Relaxed structures: CsLuTe2

Films of CsLuTe2 with (11-20) faces were cut to different thicknesses. Each has the bulk's composition, and bare surfaces. Indices refer to the conventional cell of the ordered crystal (R-3m). The in-plane lattice was held at the bulk's, and all atoms relaxed.

The (11-20) surface of CsLuTe2 (R-3m), 4.4 Å film, relaxed in HSE06:
8
Lattice="9.2405 -0.0115 0 -2.159 7.4462 0 0 0 15.1969" pbc="T T F"
Cs -1.079 3.723 6.116
Te 2.386 1.431 6.291
Te 4.696 6.003 6.291
Lu 4.62 -0.006 7.519
Lu 3.541 3.717 7.678
Te 5.775 2.28 8.905
Te 1.306 5.155 8.905
Cs 0 0 9.081

The (11-20) surface of CsLuTe2 (R-3m), 4.4 Å film, relaxed in PBEsol:
8
Lattice="9.1091 -0.0001 0 -2.1192 7.3092 0 0 0 15.1969" pbc="T T F"
Cs -1.06 3.655 6.151
Te 2.328 1.408 6.306
Te 4.662 5.901 6.306
Lu 4.555 0 7.511
Lu 3.495 3.655 7.686
Te 5.722 2.246 8.891
Te 1.268 5.063 8.891
Cs 0 0 9.045

The (11-20) surface of CsLuTe2 (R-3m), 4.4 Å film, relaxed in r2SCAN:
8
Lattice="9.2595 0.0014 0 -2.153 7.4258 0 0 0 15.1969" pbc="T T F"
Cs -1.077 3.713 6.106
Te 2.406 1.429 6.288
Te 4.701 5.998 6.288
Lu 4.63 0.001 7.527
Lu 3.553 3.714 7.67
Te 5.777 2.285 8.909
Te 1.329 5.142 8.909
Cs 0 0 9.091

The (11-20) surface of CsLuTe2 (R-3m), 6.6 Å film, relaxed in HSE06:
12
Lattice="9.2405 -0.0115 0 -2.159 7.4462 0 0 0 17.3937" pbc="T T F"
Cs -1.079 3.723 5.858
Te 2.51 1.86 6.368
Te 4.572 5.574 6.368
Lu 4.62 -0.006 6.916
Cs 0 0 8.697
Te 6.027 1.919 8.697
Lu 3.541 3.717 8.697
Te 1.054 5.516 8.697
Lu 4.62 -0.006 10.477
Te 2.51 1.86 11.026
Te 4.572 5.574 11.026
Cs -1.079 3.723 11.535

The (11-20) surface of CsLuTe2 (R-3m), 6.6 Å film, relaxed in PBEsol:
12
Lattice="9.1091 -0.0001 0 -2.1192 7.3092 0 0 0 17.3937" pbc="T T F"
Cs -1.06 3.655 5.935
Te 2.456 1.846 6.408
Te 4.534 5.463 6.408
Lu 4.555 0 6.945
Cs 0 0 8.697
Te 5.961 1.899 8.697
Lu 3.495 3.655 8.697
Te 1.029 5.41 8.697
Lu 4.555 0 10.449
Te 2.456 1.846 10.986
Te 4.534 5.463 10.986
Cs -1.06 3.655 11.459

The (11-20) surface of CsLuTe2 (R-3m), 6.6 Å film, relaxed in r2SCAN:
12
Lattice="9.2595 0.0014 0 -2.153 7.4258 0 0 0 17.3937" pbc="T T F"
Cs -1.077 3.713 5.86
Te 2.521 1.857 6.371
Te 4.586 5.57 6.371
Lu 4.63 0.001 6.928
Cs 0 0 8.697
Te 6.034 1.925 8.697
Lu 3.553 3.714 8.697
Te 1.072 5.502 8.697
Lu 4.63 0.001 10.466
Te 2.521 1.857 11.023
Te 4.586 5.57 11.023
Cs -1.077 3.713 11.534

The (11-20) surface of CsLuTe2 (R-3m), 8.8 Å film, relaxed in HSE06:
16
Lattice="9.2405 -0.0115 0 -2.159 7.4462 0 0 0 19.5906" pbc="T T F"
Cs -1.079 3.723 5.981
Te 2.569 1.816 6.22
Te 4.512 5.618 6.22
Lu 4.62 -0.006 7.146
Cs 0 0 8.304
Lu 3.541 3.717 8.342
Te 5.941 1.878 8.885
Te 1.141 5.556 8.885
Te 2.22 1.833 10.706
Te 4.861 5.601 10.706
Lu 4.62 -0.006 11.249
Cs -1.079 3.723 11.287
Lu 3.541 3.717 12.445
Te 5.592 1.895 13.37
Te 1.49 5.54 13.37
Cs 0 0 13.609

The (11-20) surface of CsLuTe2 (R-3m), 8.8 Å film, relaxed in PBEsol:
16
Lattice="9.1091 -0.0001 0 -2.1192 7.3092 0 0 0 19.5906" pbc="T T F"
Cs -1.06 3.655 6.11
Te 2.518 1.801 6.281
Te 4.472 5.508 6.281
Lu 4.555 0 7.184
Cs 0 0 8.32
Lu 3.495 3.655 8.387
Te 5.876 1.844 8.918
Te 1.113 5.465 8.918
Te 2.173 1.81 10.673
Te 4.817 5.499 10.673
Lu 4.555 0 11.203
Cs -1.06 3.655 11.27
Lu 3.495 3.655 12.406
Te 5.532 1.853 13.31
Te 1.458 5.456 13.31
Cs 0 0 13.48

The (11-20) surface of CsLuTe2 (R-3m), 8.8 Å film, relaxed in r2SCAN:
16
Lattice="9.2595 0.0014 0 -2.153 7.4258 0 0 0 19.5906" pbc="T T F"
Cs -1.077 3.713 5.994
Te 2.584 1.815 6.226
Te 4.522 5.612 6.226
Lu 4.63 0.001 7.154
Cs 0 0 8.307
Lu 3.553 3.714 8.34
Te 5.951 1.882 8.881
Te 1.155 5.545 8.881
Te 2.232 1.832 10.71
Te 4.875 5.595 10.71
Lu 4.63 0.001 11.251
Cs -1.077 3.713 11.284
Lu 3.553 3.714 12.437
Te 5.599 1.899 13.364
Te 1.508 5.528 13.364
Cs 0 0 13.597
